Relaxed crystal structures

Y8Si24O (Pm), no spin, relaxed in r2SCAN:
{"group": "Pm", "cell": {"a": 7.222, "b": 7.278, "c": 10.93, "beta": 90.1}, "sites": [["Y", "1b", 0, 0.5, 0.25], ["Y", "1b", -0.0083, 0.5, 0.7521], ["Y", "1a", 0.5131, 0, 0.2421], ["Y", "1a", 0.4978, 0, 0.7472], ["Y", "1a", 0.9955, 0, 0.1587], ["Y", "1a", 0.002, 0, 0.8238], ["Y", "1b", 0.5006, 0.5, 0.6719], ["Y", "1b", 0.49, 0.5, 0.3299], ["Si", "1a", 0.3271, 0, -0.0046], ["Si", "1a", 0.6689, 0, -0.0084], ["Si", "2c", -0.003, 0.3293, -0.0027], ["Si", "1b", 0.8262, 0.5, 0.4993], ["Si", "1b", 0.1677, 0.5, 0.512], ["Si", "2c", 0.5032, 0.1709, 0.4979], ["Si", "2c", 0.1918, 0.2123, 0.3908], ["Si", "2c", 0.8222, 0.1888, 0.3892], ["Si", "2c", 0.1907, 0.189, 0.6086], ["Si", "2c", 0.813, 0.1859, 0.6087], ["Si", "2c", 0.3139, 0.3171, 0.1067], ["Si", "2c", 0.6829, 0.317, 0.1066], ["Si", "2c", 0.3079, 0.3112, 0.8873], ["Si", "2c", 0.685, 0.3106, 0.8874], ["O", "1a", 0.2102, 0, 0.3151]]}

YSi3 (I4/mmm), relaxed in revTPSS:
{"group": "I4/mmm", "cell": {"a": 7.14, "c": 10.787}, "sites": [["Y", "4d", 0, 0.5, 0.25], ["Y", "4e", 0, 0, 0.17], ["Si", "8i", 0.3274, 0, 0], ["Si", "16m", 0.1855, 0.1855, 0.3882]]}
